Relaxed surfaces of YRu3B2 (P6/mmm)

Miller indices refer to the conventional cell with roughly a = 5.4 Å, c = 3.0 Å. A slab's termination, or an adsorbate's site, needn't be the most stable one. Unless it was free, the lattice is the bulk crystal's, which may come from another functional.

A (10-10) slab (6 B, 9 Ru and 3 Y atoms), relaxed in PBEsol with the first 6 atoms held:
18
Lattice="2.9984 0 0 0 5.4502 0 0 0 27.8866" pbc="T T F"
B 0 2.725 12.37
Ru 1.499 1.363 13.157
Ru 1.499 4.088 13.157
B 0 0 13.943
Ru 1.499 0 15.517
Y 0 2.725 15.517
B 0 0 8.139
Ru 1.499 1.386 8.415
Ru 1.499 4.064 8.415
B 0 2.725 9.237
Y 0 0 10.817
Ru 1.499 2.725 10.789
B 0 0 17.09
Ru 1.499 1.396 17.859
Ru 1.499 4.054 17.859
B 0 2.725 18.831
Y 0 0 19.872
Ru 1.499 2.725 20.282

A (11-20) slab (10 B, 15 Ru and 5 Y atoms), relaxed in PBEsol:
30
Lattice="2.9984 0 0 0 9.4399 0 0 0 28.9254" pbc="T T F"
Ru 1.499 2.518 7.699
Ru 1.499 0.068 8.947
B 0 1.775 8.856
Y 0 4.561 9.327
B 0 8.157 9.338
Ru 1.499 7.069 10.3
Ru 1.499 2.238 10.424
B 0 3.083 11.743
B 0 6.24 11.701
Ru 1.499 4.676 11.786
Y 0 9.391 11.772
Ru 1.499 2.302 13.104
Ru 1.499 7.045 13.072
B 0 1.503 14.463
Y 0 4.691 14.463
B 0 7.785 14.463
Ru 1.499 9.378 14.463
Ru 1.499 2.302 15.821
Ru 1.499 7.045 15.854
Ru 1.499 4.676 17.139
B 0 3.083 17.182
B 0 6.24 17.224
Y 0 9.391 17.153
Ru 1.499 2.238 18.501
Ru 1.499 7.069 18.626
Y 0 4.561 19.599
B 0 8.157 19.587
Ru 1.499 0.068 19.978
B 0 1.775 20.069
Ru 1.499 2.518 21.226

A (11-21) slab (24 B, 36 Ru and 12 Y atoms), relaxed in PBEsol:
72
Lattice="8.1035 0 0 0 9.4399 0 0 0 27.3999" pbc="T T F"
Ru 0.992 0 7.938
Y 5.607 0 8.648
B 2.078 1.694 8.648
B 6.124 2.884 8.637
B 6.124 6.556 8.637
B 2.078 7.746 8.648
Y 1.39 4.72 8.693
Ru 8.055 2.162 8.792
Ru 4.098 2.506 8.804
Ru 4.098 6.934 8.804
Ru 8.055 7.277 8.792
Ru 6.853 4.72 9.445
Ru 3.008 0 9.585
B 8.097 3.19 10.633
B 8.097 6.25 10.633
Y 8.02 0 10.74
B 4.067 1.6 10.656
Ru 2.04 2.36 10.678
Ru 6.126 2.378 10.73
Y 3.943 4.72 10.691
Ru 2.04 7.08 10.678
Ru 6.126 7.062 10.73
B 4.067 7.84 10.656
Ru 5.177 0 11.677
Ru 1.147 4.72 11.718
Y 2.306 0 12.585
Y 6.311 4.72 12.605
B 6.285 1.552 12.705
Ru 4.26 2.349 12.704
Ru 0.207 2.377 12.681
B 2.233 3.116 12.703
B 2.233 6.324 12.703
Ru 0.207 7.063 12.681
Ru 4.26 7.091 12.704
B 6.285 7.888 12.705
Ru 7.402 0 13.717
Ru 3.307 4.72 13.683
B 0.372 1.604 14.696
Ru 2.398 2.343 14.719
Ru 6.449 2.371 14.696
B 4.423 3.168 14.695
B 4.423 6.272 14.695
Ru 2.398 7.097 14.719
Ru 6.449 7.069 14.696
B 0.372 7.836 14.696
Y 4.397 0 14.795
Y 0.299 4.72 14.815
Ru 1.458 0 15.682
Ru 5.531 4.72 15.723
Y 6.766 0 16.709
Ru 4.582 2.342 16.67
Ru 0.565 2.36 16.722
B 6.642 3.12 16.744
Y 2.688 4.72 16.66
B 6.642 6.32 16.744
Ru 0.565 7.08 16.722
Ru 4.582 7.098 16.67
B 2.611 1.53 16.766
B 2.611 7.91 16.766
Ru 7.701 4.72 17.815
Ru 3.855 0 17.955
Ru 6.611 2.214 18.596
Ru 2.654 2.558 18.608
Ru 2.654 6.882 18.608
Ru 6.611 7.226 18.596
Y 1.215 0 18.707
B 4.584 1.836 18.763
B 0.527 3.026 18.752
Y 5.101 4.72 18.752
B 0.527 6.414 18.752
B 4.584 7.604 18.763
Ru 1.613 4.72 19.462

A (20-21) slab (24 B, 36 Ru and 12 Y atoms), relaxed in PBEsol:
72
Lattice="8.1035 0 0 -3.6656 10.2655 0 0 0 26.4268" pbc="T T F"
Y 3.95 10.087 7.851
B 2.356 3.832 8.386
B 0.587 8.753 8.372
Ru 0.47 2.943 8.634
Ru 5.126 0.456 8.729
Ru 4.375 2.96 8.711
Ru 3.484 5.622 8.677
Ru -1.431 8.329 8.652
B 6.42 2.235 8.802
B 4.647 7.496 8.793
Ru 2.489 7.968 8.766
Y 0.123 5.808 9.338
Y 2.083 0.788 9.578
B 2.595 9.599 10.136
B 4.45 4.496 10.164
Ru 6.468 3.738 10.328
Ru 5.548 6.353 10.357
Ru 7.365 1.197 10.457
Ru 2.46 3.758 10.488
Ru 0.605 8.912 10.507
Ru 4.628 8.879 10.477
B 0.413 3.028 10.679
B -1.439 8.188 10.697
Y 4.402 1.608 11.422
Y 2.514 6.638 11.387
B -1.448 5.256 11.922
B 0.376 0.15 11.981
Ru 0.57 4.567 12.229
Ru -0.346 7.083 12.232
Ru 1.504 1.982 12.273
Ru 4.672 4.566 12.303
Ru -1.262 9.688 12.279
Ru 2.803 9.683 12.289
B 2.607 3.834 12.633
B 0.749 8.931 12.637
Y 6.684 2.417 13.215
Y 4.797 7.469 13.212
B 2.628 0.956 13.79
B 0.771 6.052 13.794
Ru 0.574 0.204 14.138
Ru 4.639 0.199 14.148
Ru -1.295 5.32 14.124
Ru 3.723 2.804 14.195
Ru 2.807 5.32 14.198
Ru 1.873 7.904 14.154
B 3.001 9.737 14.446
B 4.825 4.631 14.505
Y 0.863 3.249 15.04
Y -1.024 8.279 15.004
B 4.816 1.698 15.729
B 2.964 6.858 15.748
Ru 2.773 0.975 15.92
Ru 6.853 1.008 15.95
Ru 0.918 6.129 15.939
Ru 4.116 8.69 15.97
Ru 5.933 3.534 16.07
Ru 5.013 6.148 16.099
B 0.782 0.287 16.29
B -1.073 5.391 16.263
Y 1.294 9.099 16.849
Y 3.255 4.078 17.089
B 6.833 2.391 17.634
B 5.061 7.652 17.625
Ru 0.888 1.919 17.66
Ru -0.106 4.265 17.75
Ru -0.998 6.927 17.716
Ru -1.749 9.431 17.698
Ru 4.808 1.557 17.774
Ru 2.907 6.944 17.792
B 1.022 6.054 18.041
B 2.79 1.134 18.054
Y 3.865 10.065 18.575

A (10-11) slab (20 B, 30 Ru and 10 Y atoms), relaxed in PBEsol:
60
Lattice="6.2205 0 0 1.4453 9.7987 0 0 0 27.9545" pbc="T T F"
Ru 4.636 2.098 7.888
B 6.297 3.126 8.213
B 4.117 8.097 8.274
Y 1.408 9.511 8.715
Y 3.581 4.685 8.785
Ru 3.224 0.082 8.957
Ru 1.898 2.37 8.999
Ru 6.908 4.956 9.06
Ru 5.789 7.248 9.114
B 1.58 6.809 9.695
B 3.896 1.995 9.766
Ru 3.446 7.629 10.182
Ru 5.815 2.76 10.269
B 1.46 3.749 10.594
B 5.332 8.692 10.574
Y 1.425 0.646 11.408
Ru 2.185 5.613 11.439
Ru 7.237 8.065 11.425
Ru 4.596 0.714 11.456
Ru 3.348 3.135 11.493
Y 5.205 5.48 11.465
B 5.274 2.587 12.325
B 2.903 7.47 12.287
Ru 0.983 3.507 12.728
Ru 4.836 8.408 12.704
B 2.874 4.467 13.149
B 6.75 9.323 13.121
Ru 2.445 8.772 13.946
Y 2.891 1.409 13.977
Ru 6.001 1.409 13.977
Ru 4.782 3.844 14.009
Ru 3.613 6.308 13.977
Y 6.723 6.308 13.977
B 6.697 3.293 14.834
B 4.353 8.149 14.805
Ru 6.243 9.109 15.226
Ru 2.391 4.208 15.25
B 0.507 0.23 15.629
B 4.324 5.146 15.668
Ru 1.185 2.104 16.498
Y 4.356 2.172 16.547
Ru 6.21 4.551 16.53
Ru 5.042 7.003 16.516
Y 2.021 7.136 16.49
Ru 3.879 9.481 16.462
B 1.895 3.924 17.381
B 5.766 8.867 17.361
Ru 6.187 0.058 17.685
Ru 3.78 4.987 17.773
B 1.885 0.823 18.188
B 5.647 5.807 18.26
Ru 1.438 5.368 18.84
Ru 6.539 7.66 18.895
Ru 3.883 0.447 18.955
Ru 2.558 2.735 18.997
Y 5.819 3.105 19.239
Y 3.645 7.931 19.17
B 3.11 4.519 19.681
B 7.149 9.49 19.742
Ru 1.145 0.719 20.067

A (21-30) slab (12 B, 18 Ru and 6 Y atoms), relaxed in PBEsol with the first 17 atoms held:
36
Lattice="2.9984 0 0 0 14.4198 0 0 0 26.8959" pbc="T T F"
Ru 1.499 5.665 11.218
Ru 1.499 12.875 11.218
B 0 4.12 11.515
Y 0 1.03 12.11
Ru 1.499 8.24 12.11
B 0 12.36 12.705
Ru 1.499 3.605 13.002
Ru 1.499 10.815 13.002
B 0 9.27 13.299
Y 0 6.18 13.894
Ru 1.499 13.39 13.894
B 0 3.09 14.489
Ru 1.499 1.545 14.786
Ru 1.499 8.755 14.786
B 0 0 15.083
Ru 1.499 4.12 15.678
Y 0 11.33 15.678
Ru 1.499 2.72 7.671
Y 0 5.012 8.872
B 0 2.212 8.962
Ru 1.499 0.559 9.381
Ru 1.499 7.736 9.394
B 0 13.737 10.036
Ru 1.499 3.002 10.393
Y 0 10.225 10.64
B 0 7.269 10.777
B 0 8.33 16.354
B 0 5.329 16.459
Ru 1.499 13.839 16.545
Ru 1.499 6.746 16.577
Y 0 1.897 17.197
Ru 1.499 9.42 17.465
B 0 10.659 18.244
B 0 13.726 18.177
Ru 1.499 12.041 18.44
Ru 1.499 0.243 19.189

A (21-31) slab (28 B, 42 Ru and 14 Y atoms), relaxed in PBEsol:
84
Lattice="6.2205 0 0 1.006 16.1757 0 0 0 26.032" pbc="T T F"
Ru 4.603 0.823 7.86
B 3.874 16.046 8.011
B 2.379 8.135 8.198
Ru 2.064 1.917 8.548
Y 5.183 5.373 8.511
Ru 2.165 6.123 8.468
Ru 2.385 10.169 8.509
Y 5.554 13.853 8.519
Ru 2.661 14.416 8.532
B 1.469 3.965 8.859
B 1.892 12.353 8.856
Ru 5.949 2.819 9.331
Ru 6.38 11.138 9.303
B 3.973 1.937 9.446
B 4.246 10.156 9.443
Ru 3.656 8.138 9.822
Ru 3.82 12.197 9.826
Ru 3.352 3.948 9.88
Y 6.603 7.967 9.952
Ru 3.053 0.105 10.121
Y 7.12 16.086 10.141
B 2.949 6.07 10.341
B 3.356 14.255 10.465
Ru 1.008 5.074 10.689
Ru 1.476 13.214 10.768
B 5.328 4.07 10.949
B 5.733 12.266 10.953
Ru 4.822 6.145 11.368
Y 2.041 10.159 11.432
Ru 5.129 10.235 11.41
Ru 5.282 14.282 11.542
Y 1.42 2.071 11.641
Ru 4.536 2.163 11.58
B 4.353 8.228 11.906
B 3.825 0.168 12.109
Ru 2.434 7.245 12.118
Ru 2.906 15.324 12.322
B 0.526 6.222 12.438
B 0.987 14.355 12.556
Ru 6.281 8.316 12.893
Y 2.891 4.267 13.016
Ru 6.001 4.267 13.016
Y 3.394 12.354 13.016
Ru 6.504 12.354 13.016
Ru 5.721 0.217 13.139
B 5.801 10.354 13.475
B 5.255 2.312 13.594
Ru 3.881 9.384 13.71
Ru 3.348 1.289 13.914
B 1.956 8.365 13.923
B 1.428 0.305 14.126
Y 4.362 6.463 14.391
Ru 1.245 6.371 14.452
Ru 1.506 10.427 14.49
Ru 1.658 14.474 14.622
Y 4.746 14.55 14.6
Ru 0.959 2.389 14.664
B 0.453 4.464 15.083
B 1.054 12.443 15.079
Ru 4.774 3.46 15.343
Ru 5.311 11.495 15.264
B 3.432 10.454 15.567
B 2.833 2.464 15.691
Ru 2.728 8.429 15.911
Y 5.888 8.623 15.891
Y 5.399 0.567 16.08
Ru 2.125 0.395 16.21
Ru 2.429 4.585 16.152
Ru 2.967 12.512 16.206
B 1.808 6.597 16.586
B 2.542 14.553 16.589
Ru 6.053 5.714 16.701
Ru 6.628 13.571 16.729
B 4.312 4.569 17.173
B 4.895 12.356 17.176
Y 0.599 3.161 17.521
Ru 3.717 6.616 17.484
Ru 4.126 10.293 17.5
Y 1.233 10.855 17.513
Ru 4.402 14.54 17.523
Ru 3.616 2.41 17.564
B 3.402 0.398 17.834
B 2.913 8.663 18.021
Ru 1.178 7.71 18.172

A (30-31) slab (32 B, 48 Ru and 16 Y atoms), relaxed in PBEsol:
96
Lattice="10.5175 0 0 -2.8243 10.5281 0 0 0 26.4454" pbc="T T F"
Ru 8.832 2.407 7.785
B 6.823 1.852 8.256
Ru 4.731 2.648 8.415
Ru 5.366 0.197 8.523
B 2.669 3.113 8.502
Ru 3.88 5.191 8.487
Y 8.592 5.211 8.504
Ru 3.087 7.966 8.483
B 1.181 9.145 8.452
Y 7.234 10.377 8.505
B 4.82 6.944 8.735
Ru 0.683 2.987 8.953
Ru -0.595 8.276 9.045
B 7.747 7.711 9.632
Ru 7.784 0.688 9.731
B 3.718 9.49 9.749
Y 2.483 0.641 9.75
B 9.123 2.43 9.767
Ru 7.112 3.3 9.764
B 5.162 4.143 9.783
Y 1.042 5.889 9.752
Ru 6.367 5.991 9.782
Ru 5.706 8.533 9.757
Ru 3.15 3.742 10.484
Ru 1.781 8.906 10.503
B 1.165 3.139 11.033
Ru -0.092 1.386 11.097
Ru -0.812 4.006 11.103
Ru -1.578 6.643 11.1
B -0.253 8.399 11.068
Ru -2.282 9.239 11.061
B 6.298 10.17 11.141
B 7.708 4.878 11.156
Y 3.634 6.646 11.23
Y 5.059 1.411 11.251
Ru 4.343 9.62 11.836
Ru 5.728 4.377 11.858
B 1.145 0.262 12.489
Ru 2.388 2.04 12.479
Y 7.744 2.048 12.451
Ru 1.69 4.687 12.492
B -0.279 5.588 12.508
Ru 1.006 7.318 12.492
Ru 0.32 9.975 12.504
B 3.712 3.778 12.567
Y 6.253 7.298 12.598
B 2.314 9.108 12.567
Ru 8.261 5.044 13.231
Ru 6.866 10.299 13.215
Y -1.644 8.045 13.848
B 3.721 1.037 13.879
Ru 4.29 5.369 13.942
B 2.295 6.236 13.878
B 4.888 9.756 13.937
Ru 5.743 0.128 13.953
Y -0.31 2.767 13.995
Ru 5.045 2.776 13.966
B 6.289 4.554 13.956
Ru 3.603 8.026 13.954
Ru 1.705 0.439 14.587
Ru 0.266 5.724 14.61
Y 2.374 3.404 15.194
Y 0.975 8.697 15.216
Ru 8.245 0.81 15.342
Ru 7.525 3.43 15.348
B 8.829 5.174 15.304
Ru 6.187 8.7 15.345
B 7.418 10.465 15.289
B 6.269 1.676 15.413
Ru 6.892 6.104 15.384
B 4.862 6.945 15.377
Ru 2.828 6.437 15.942
Ru 4.283 1.073 15.961
B 2.272 0.672 16.663
Ru 0.322 1.516 16.681
B 8.828 2.385 16.678
Ru -0.351 4.127 16.715
Y 4.95 4.174 16.695
B 0.891 5.854 16.697
Ru -1.097 6.811 16.689
Ru -1.758 9.353 16.664
Y 3.567 9.454 16.694
B 7.38 7.633 16.813
Ru 5.204 7.067 17.401
Ru 6.75 1.829 17.493
B -0.211 8.399 17.71
B 4.765 1.702 17.944
Ru 2.067 4.619 17.922
Y 7.893 4.967 17.94
Y 6.535 10.132 17.942
Ru 2.702 2.167 18.031
B 3.429 6.198 17.993
Ru 1.522 7.378 17.962
Ru 0.729 10.152 17.958
B 0.61 2.964 18.19
Ru 9.119 2.408 18.66
